Relaxed structures: P21/c ZrO2(110) on C2/m In2Si2O7(110)

2 cells of ZrO2(110) on 3 of In2Si2O7(110), with [001] along [1-10]; the film is strained by +2.4% and −4.0% in the plane and +1.1% along its normal. The learned potential PET-MAD placed the film on the substrate, for up to three pairs of terminations. DFT then relaxed up to 6 Å on each side of the interface, with the rest of the substrate held and the rest of the film rigid, and the same atoms of each slab alone.

The interface (24 In, 164 O, 24 Si and 40 Zr atoms), relaxed in r2SCAN+rVV10:
252
Lattice="-0.7343 5.3919 0 -14.1124 0 0 0 0 51.2" pbc="T T F"
O -9.827 2.636 6.592
O -5.123 2.636 6.592
O -0.419 2.636 6.592
O -11.467 0.377 6.814
O -6.763 0.377 6.814
O -2.059 0.377 6.814
In -13.142 4 7.278
In -8.437 4 7.278
In -3.733 4 7.278
Si -10.723 1.642 7.531
Si -6.019 1.642 7.531
Si -1.315 1.642 7.531
O -11.825 2.641 8.285
O -7.121 2.641 8.285
O -2.417 2.641 8.285
O -9.761 1.056 8.713
O -5.056 1.056 8.713
O -0.352 1.056 8.713
O -13.801 4.264 9.237
O -9.097 4.264 9.237
O -4.393 4.264 9.237
Si -13.943 0.081 9.893
Si -9.239 0.081 9.893
Si -4.534 0.081 9.893
In -12.347 2.989 10.35
In -7.643 2.989 10.35
In -2.938 2.989 10.35
O -11.241 4.825 10.679
O -6.537 4.825 10.679
O -1.833 4.825 10.679
O -13.046 1.05 10.853
O -8.342 1.05 10.853
O -3.638 1.05 10.853
O -10.926 2.233 11.903
O -6.222 2.233 11.903
O -1.518 2.233 11.903
O -13.514 3.912 11.91
O -8.81 3.912 11.91
O -4.106 3.912 11.91
In -11.611 0.275 12.338
In -6.907 0.275 12.338
In -2.203 0.275 12.338
Si -10.004 3.252 12.788
Si -5.3 3.252 12.788
Si -0.596 3.252 12.788
O -10.926 4.385 13.521
O -6.222 4.385 13.521
O -1.518 4.385 13.521
O -13.963 2.394 13.93
O -9.259 2.394 13.93
O -4.555 2.394 13.93
O -12.296 0.402 14.34
O -7.592 0.402 14.34
O -2.888 0.402 14.34
Si -13.218 1.535 15.072
Si -8.514 1.535 15.072
Si -3.81 1.535 15.072
In -11.611 4.512 15.523
In -6.907 4.512 15.523
In -2.203 4.512 15.523
O -9.708 0.875 15.951
O -5.004 0.875 15.951
O -0.3 0.875 15.951
O -12.296 2.554 15.957
O -7.592 2.554 15.957
O -2.888 2.554 15.957
O -12.045 0.02 17.089
O -7.341 0.02 17.089
O -2.637 0.02 17.089
O -10.192 3.732 17.082
O -5.488 3.732 17.082
O -0.784 3.732 17.082
In -10.877 1.774 17.517
In -6.173 1.774 17.517
In -1.468 1.774 17.517
Si -13.974 4.751 17.968
Si -9.27 4.751 17.968
Si -4.566 4.751 17.968
O -14.162 0.493 18.7
O -9.458 0.493 18.7
O -4.754 0.493 18.7
O -13.229 3.893 19.11
O -8.525 3.893 19.11
O -3.821 3.893 19.11
O -11.562 1.901 19.519
O -6.857 1.901 19.519
O -2.153 1.901 19.519
Si -12.484 3.034 20.252
Si -7.78 3.034 20.252
Si -3.075 3.034 20.252
In -10.143 0.619 20.702
In -5.438 0.619 20.702
In -0.734 0.619 20.702
O -13.678 2.374 21.13
O -8.974 2.374 21.13
O -4.27 2.374 21.13
O -11.562 4.053 21.137
O -6.857 4.053 21.137
O -2.153 4.053 21.137
O -9.352 5.289 22.06
O -6.643 1.637 22.17
O -4.779 5.27 22.233
O -1.871 1.499 22.329
O -14.227 5.215 22.314
O -11.306 1.432 22.449
In -10.104 3.295 22.579
In -5.395 3.29 22.642
In -0.685 3.216 22.799
Si -7.817 0.927 23.053
Si -3.107 0.842 23.169
Si -12.533 0.731 23.287
O -8.789 1.96 23.879
O -3.993 2.007 23.895
O -6.862 0.162 24.113
O -13.373 1.849 24.147
O -3.152 5.165 24.189
O -12.683 4.938 24.281
O -10.11 4.234 24.365
O -6.231 3.361 24.588
O -1.449 3.185 24.811
Si -6.902 4.692 25.246
Si -11.348 4.812 25.2
Si -2.474 4.329 25.382
In -4.98 2.211 25.843
O -4.931 0.151 25.903
In -9.486 2.583 25.869
O -10.513 0.77 26.088
In -14.231 1.954 26.207
O -8.086 4.238 26.245
O -1.554 5.314 26.278
O -11.343 3.68 26.378
O -3.645 3.737 26.355
O -5.952 3.049 27.611
O -13.379 3.391 27.701
O -13.018 0.666 27.754
O -1.572 2.424 27.812
O -8.923 2.443 27.906
Zr -4.798 4.798 28.006
Zr -11.916 4.967 28.014
O -5.927 0.316 28.137
Zr -8.112 4.355 28.346
Zr -1.007 4.506 28.281
O -9.926 5.142 28.483
O -2.894 5.07 28.636
O -3.954 1.392 29.005
O -11.121 1.297 29.272
Zr -5.858 1.949 29.503
Zr -12.958 2.103 29.472
Zr -2.089 1.603 29.687
Zr -9.17 1.548 29.759
O -5.021 3.92 29.822
O -12.03 3.963 29.79
O -0.216 0.55 29.969
O -7.7 3.187 30.017
O -0.685 3.285 30.03
O -7.368 0.52 30.085
O -9.545 0.123 31.449
O -2.47 0.142 31.414
O -9.806 2.813 31.396
O -2.748 2.808 31.387
O -5.454 2.039 31.543
O -12.613 2.129 31.558
Zr -8.389 4.474 31.681
Zr -1.34 4.486 31.669
Zr -4.603 3.999 31.845
Zr -11.681 4.006 31.867
O -13.498 4.794 32.127
O -6.44 4.735 32.157
O -7.636 0.851 32.938
O -0.58 0.851 32.938
Zr -9.469 1.625 33.203
Zr -2.413 1.625 33.203
Zr -12.746 1.158 33.405
Zr -5.69 1.158 33.405
O -8.525 3.514 33.483
O -1.469 3.514 33.483
O -10.887 0.121 33.636
O -3.831 0.121 33.636
O -11.327 2.834 33.652
O -4.27 2.834 33.652
O -13.371 2.37 35.081
O -6.315 2.37 35.081
O -13.809 5.084 35.096
O -6.753 5.084 35.096
O -9.119 1.693 35.25
O -2.063 1.693 35.25
Zr -11.951 4.048 35.327
Zr -4.894 4.048 35.327
Zr -8.172 3.58 35.531
Zr -1.115 3.58 35.531
O -10.005 4.356 35.795
O -2.949 4.356 35.795
O -11.206 0.417 36.614
O -4.149 0.417 36.614
Zr -13.038 1.192 36.879
Zr -5.982 1.192 36.879
Zr -9.259 0.725 37.082
Zr -2.203 0.725 37.082
O -12.095 3.081 37.159
O -5.038 3.081 37.159
O -7.84 2.401 37.329
O -0.784 2.401 37.329
O -8.134 5.08 37.312
O -1.078 5.08 37.312
O -9.885 1.937 38.757
O -2.829 1.937 38.757
O -10.322 4.651 38.773
O -3.266 4.651 38.773
O -12.688 1.26 38.926
O -5.632 1.26 38.926
Zr -8.464 3.615 39.003
Zr -1.408 3.615 39.003
Zr -11.741 3.147 39.207
Zr -4.685 3.147 39.207
O -13.575 3.923 39.472
O -6.518 3.923 39.472
O -8.461 5.311 40.352
O -1.404 5.311 40.352
Zr -9.533 0.783 40.519
Zr -2.477 0.783 40.519
Zr -12.802 0.275 40.715
Zr -5.745 0.275 40.715
O -8.512 2.6 40.82
O -1.456 2.6 40.82
O -11.414 1.979 40.99
O -4.358 1.979 40.99
O -11.692 4.676 40.953
O -4.636 4.676 40.953
O -13.48 1.446 42.393
O -6.424 1.446 42.393
O -13.751 4.194 42.501
O -6.695 4.194 42.501
O -9.39 0.978 42.605
O -2.334 0.978 42.605
Zr -11.95 3.092 42.767
Zr -4.894 3.092 42.767
O -10 3.671 42.911
O -2.943 3.671 42.911
Zr -8.194 2.714 42.981
Zr -1.138 2.714 42.981
Zr -13.069 0.307 44.087
Zr -6.013 0.307 44.087
Zr -9.98 5.25 44.214
Zr -2.924 5.25 44.214
O -11.915 1.933 44.372
O -4.859 1.933 44.372
O -11.956 4.714 44.361
O -4.899 4.714 44.361
O -7.863 1.391 44.601
O -0.807 1.391 44.601
O -8.221 4.238 44.582
O -1.164 4.238 44.582

The strained slab of P21/c ZrO2(110) alone (80 O and 40 Zr atoms), relaxed in r2SCAN+rVV10:
120
Lattice="-0.7343 5.3919 0 -14.1124 0 0 0 0 30.24" pbc="T T F"
O -12.998 0.546 6.75
O -5.943 0.547 6.749
O -13.355 3.381 6.732
O -6.301 3.383 6.732
O -9.258 0.081 6.97
O -2.202 0.077 6.971
O -9.331 2.862 6.972
O -2.271 2.859 6.972
Zr -11.965 4.916 7.11
Zr -4.91 4.918 7.11
Zr -8.149 4.469 7.237
Zr -1.092 4.467 7.238
Zr -13.024 2.055 8.348
Zr -5.968 2.057 8.348
O -11.219 1.095 8.421
O -4.163 1.096 8.42
Zr -9.273 1.684 8.56
Zr -2.216 1.683 8.562
O -11.822 3.792 8.718
O -4.767 3.794 8.718
O -7.467 0.572 8.824
O -0.41 0.57 8.824
O -7.742 3.318 8.932
O -0.686 3.317 8.933
O -9.81 2.799 10.335
O -2.755 2.799 10.335
O -9.531 0.1 10.371
O -2.475 0.101 10.37
O -12.713 2.172 10.504
O -5.657 2.173 10.504
Zr -8.42 4.5 10.61
Zr -1.364 4.5 10.609
Zr -11.689 3.994 10.802
Zr -4.633 3.994 10.802
O -13.496 4.855 10.962
O -6.439 4.856 10.962
O -7.646 0.852 11.853
O -0.589 0.852 11.853
Zr -9.478 1.626 12.118
Zr -2.422 1.626 12.118
Zr -12.755 1.159 12.321
Zr -5.699 1.159 12.321
O -8.534 3.516 12.398
O -1.478 3.516 12.398
O -10.896 0.122 12.551
O -3.84 0.122 12.551
O -11.336 2.835 12.568
O -4.28 2.835 12.568
O -13.381 2.372 13.996
O -6.324 2.372 13.996
O -13.818 5.085 14.012
O -6.762 5.085 14.012
O -9.128 1.694 14.166
O -2.072 1.694 14.166
Zr -11.96 4.049 14.242
Zr -4.904 4.049 14.242
Zr -8.181 3.581 14.446
Zr -1.125 3.581 14.446
O -10.014 4.358 14.711
O -2.958 4.358 14.711
O -11.215 0.419 15.529
O -4.159 0.419 15.529
Zr -13.048 1.193 15.794
Zr -5.991 1.193 15.794
Zr -9.269 0.726 15.997
Zr -2.212 0.726 15.997
O -12.104 3.083 16.075
O -5.048 3.083 16.075
O -7.849 2.402 16.244
O -0.793 2.402 16.244
O -8.144 5.081 16.228
O -1.087 5.081 16.228
O -9.894 1.938 17.673
O -2.838 1.938 17.673
O -10.332 4.652 17.688
O -3.275 4.652 17.688
O -12.697 1.261 17.842
O -5.641 1.261 17.842
Zr -8.473 3.616 17.918
Zr -1.417 3.616 17.918
Zr -11.75 3.148 18.123
Zr -4.694 3.148 18.123
O -13.584 3.925 18.387
O -6.528 3.925 18.387
O -8.47 5.312 19.268
O -1.414 5.312 19.268
Zr -9.543 0.784 19.434
Zr -2.486 0.784 19.434
Zr -12.811 0.276 19.63
Zr -5.755 0.276 19.63
O -8.521 2.601 19.736
O -1.465 2.601 19.736
O -11.424 1.98 19.905
O -4.367 1.98 19.905
O -11.701 4.678 19.869
O -4.645 4.678 19.869
O -13.49 1.447 21.309
O -6.434 1.447 21.309
O -13.761 4.195 21.417
O -6.704 4.195 21.417
O -9.399 0.979 21.52
O -2.343 0.979 21.52
Zr -11.959 3.093 21.683
Zr -4.903 3.093 21.683
O -10.009 3.672 21.826
O -2.953 3.672 21.826
Zr -8.203 2.715 21.897
Zr -1.147 2.715 21.897
Zr -13.078 0.308 23.002
Zr -6.022 0.308 23.002
Zr -9.989 5.251 23.129
Zr -2.933 5.251 23.129
O -11.924 1.934 23.288
O -4.868 1.934 23.288
O -11.965 4.715 23.276
O -4.909 4.715 23.276
O -7.872 1.392 23.516
O -0.816 1.392 23.516
O -8.23 4.239 23.497
O -1.174 4.239 23.497
